Relaxed point defects in AlGeP (P3m1)

Each is one defect in a periodic cell, named by the atoms that it adds and removes. Nearby atoms may have rearranged, and its site needn't be the most stable one. Unless it was free, the lattice is the bulk crystal's, which may come from another functional.

Si in place of one P atom (Al18Ge18P17Si, charge +1), relaxed in r2SCAN:
54
Lattice="-11.7602 0 0 -5.8801 -10.1847 0 -5.8801 3.3949 9.6404" pbc="T T T"
Al -5.831 -3.256 0.005
P -5.82 -0.975 0.747
P -13.973 -7.908 0.784
P -11.749 -4.569 0.817
P -3.989 -4.547 0.798
P -7.816 -4.321 0.798
P -1.946 -1.318 0.796
P -9.796 -1.13 0.762
Si -6.357 -8.151 0.906
P -8.874 -8.078 0.899
Al -13.723 -7.883 3.148
Al -9.785 -1.105 3.119
Al -5.867 -1.085 3.104
Al -9.624 -7.918 3.189
Al -15.695 -4.527 3.159
Al -11.752 -4.537 3.175
Al -7.821 -4.496 3.162
Al -13.711 -1.149 3.156
Al -17.658 -7.944 3.278
P -5.823 1.192 3.807
P -17.642 -5.652 3.944
P -13.72 -5.631 3.919
P -9.772 -5.648 3.902
P -15.703 -2.248 3.88
P -11.728 -2.25 3.86
P -7.825 -2.226 3.89
P -9.769 1.143 3.94
P -13.681 1.069 4.078
Ge -15.711 -2.239 6.235
Ge -11.738 -2.229 6.202
Ge -5.873 1.136 6.197
Ge -17.64 -5.695 6.296
Ge -13.705 -5.655 6.278
Ge -9.798 -5.681 6.271
Ge -7.872 -2.271 6.258
Ge -9.773 1.129 6.301
Ge -13.715 1.083 6.399
Ge -13.715 -3.341 6.981
Ge -19.607 -6.799 7.145
Ge -15.653 -6.779 7.14
Ge -11.759 -6.82 7.106
Ge -17.651 -3.419 7.072
Ge -9.847 -3.412 7.111
Ge -15.724 -0.003 7.148
Ge -7.811 -0.014 7.116
Ge -11.718 -0.006 7.175
Al -13.664 -2.99 9.382
Al -18.13 -3.205 9.459
Al -19.621 -6.764 9.61
Al -10.144 -3.359 9.592
Al -19.63 -0.114 9.622
Al -15.715 0.031 9.622
Al -17.687 3.232 9.588
Al -9.623 3.371 9.614

Si in place of one P atom (Al48Ge48P47Si, charge -1), relaxed in r2SCAN:
144
Lattice="5.8801 10.1847 -9.6404 5.8801 10.1847 9.6404 11.7602 -6.7898 -9.6404" pbc="T T T"
Al 15.694 2.268 -16.132
Al 17.629 5.664 -16.141
P 15.652 4.533 -15.376
Ge 13.719 1.129 -12.996
Ge 11.756 4.519 -13.005
Ge 15.684 4.517 -13.007
Ge 13.721 7.915 -13
Ge 17.644 7.911 -13.008
Ge 13.723 3.399 -12.14
Ge 11.76 6.788 -12.143
Ge 15.685 6.786 -12.144
Al 7.839 6.782 -9.658
Al 11.762 -0.007 -9.641
Al 9.797 3.39 -9.647
Al 13.718 3.391 -9.643
Al 17.627 3.387 -9.644
Al 11.759 6.79 -9.645
Al 15.682 6.787 -9.648
Al 19.6 6.803 -9.644
Al 5.889 10.189 -9.635
Al 9.791 10.189 -9.636
Al 13.719 10.184 -9.645
Al 17.642 10.187 -9.644
P 11.739 -4.515 -8.877
P 9.797 -1.129 -8.858
P 13.721 -1.137 -8.856
P 11.757 2.259 -8.858
P 9.801 5.652 -8.864
P 13.72 5.657 -8.861
P 17.642 5.657 -8.857
P 7.841 9.028 -8.88
P 11.759 9.054 -8.863
P 15.682 9.053 -8.86
P 17.642 12.452 -8.858
P 21.565 12.45 -8.856
P 15.673 2.258 -8.846
P 19.601 9.062 -8.847
Al 9.797 -1.12 -6.493
Al 13.722 -1.145 -6.492
Al 7.836 2.268 -6.499
Al 11.767 2.252 -6.496
Al 15.678 2.259 -6.489
Al 5.87 5.65 -6.496
Al 9.814 5.647 -6.5
Al 13.724 5.656 -6.499
Al 17.642 5.656 -6.499
Al 7.843 9.038 -6.503
Al 11.753 9.058 -6.499
Al 15.683 9.05 -6.499
Al 19.603 9.057 -6.49
Al 13.739 12.441 -6.499
Al 17.653 12.447 -6.496
Al 9.815 12.452 -6.501
P 7.84 -2.264 -5.727
P 11.741 -2.242 -5.735
P 5.879 1.131 -5.729
P 9.793 1.142 -5.731
P 13.723 1.123 -5.724
P 7.842 4.528 -5.739
P 11.771 4.512 -5.735
P 15.683 4.525 -5.728
P 5.876 7.894 -5.737
P 9.813 7.892 -5.742
P 13.719 7.922 -5.741
P 17.643 7.919 -5.731
Si 7.842 11.315 -5.732
P 11.794 11.321 -5.74
P 15.7 11.314 -5.733
P 19.611 11.318 -5.724
P 13.719 14.709 -5.74
P 17.626 14.712 -5.734
Ge 5.877 1.131 -3.359
Ge 9.8 1.128 -3.361
Ge 13.717 1.125 -3.355
Ge 3.914 4.522 -3.361
Ge 7.841 4.527 -3.371
Ge 11.76 4.522 -3.366
Ge 15.676 4.525 -3.357
Ge 5.878 7.928 -3.369
Ge 9.799 7.929 -3.375
Ge 13.713 7.92 -3.373
Ge 17.636 7.913 -3.361
Ge 7.835 11.311 -3.375
Ge 11.75 11.307 -3.372
Ge 15.681 11.306 -3.362
Ge 9.786 14.702 -3.368
Ge 13.714 14.699 -3.372
Ge 3.922 -0.002 -2.494
Ge 7.841 0 -2.502
Ge 11.761 -0.008 -2.5
Ge 1.959 3.393 -2.492
Ge 5.887 3.403 -2.507
Ge 9.802 3.397 -2.504
Ge 13.72 3.394 -2.497
Ge 17.639 3.396 -2.494
Ge 3.927 6.793 -2.5
Ge 7.844 6.798 -2.513
Ge 11.755 6.793 -2.507
Ge 15.67 6.797 -2.505
Ge 5.89 10.192 -2.484
Ge 9.79 10.193 -2.489
Ge 13.715 10.187 -2.506
Ge 17.643 10.181 -2.497
Ge 7.839 13.565 -2.485
Ge 11.754 13.576 -2.509
Ge 15.679 13.575 -2.503
Ge 9.802 16.967 -2.499
Ge 13.72 16.963 -2.511
Al 1.96 3.383 0.008
Al 5.886 3.4 -0.015
Al 9.802 3.398 -0.007
Al 13.726 3.395 -0.001
Al 3.918 6.786 -0.002
Al 7.839 6.794 -0.016
Al 11.762 6.791 -0.009
Al 15.675 6.792 -0.014
Al 9.81 10.179 -0.008
Al 13.719 10.181 -0.008
Al 11.755 13.578 -0.012
Al 9.802 16.978 -0.002
P 3.942 2.275 0.763
P 7.846 2.264 0.777
P 5.884 5.664 0.78
P 9.8 5.664 0.777
P 13.717 5.66 0.781
P 7.841 9.056 0.78
P 11.765 9.051 0.793
P 9.799 12.446 0.782
P 13.715 12.445 0.78
P 11.759 15.838 0.781
Al 5.881 5.671 3.144
Al 9.792 5.658 3.139
Al 13.708 5.654 3.146
Al 7.843 9.057 3.139
Al 11.765 9.05 3.15
Al 9.797 12.443 3.141
P 3.94 4.546 3.905
P 5.889 7.932 3.911
P 9.801 7.922 3.908
P 7.841 11.315 3.913
P 9.795 14.699 3.911
Ge 5.877 7.919 6.28
Ge 9.796 7.916 6.278
Ge 7.838 11.31 6.283
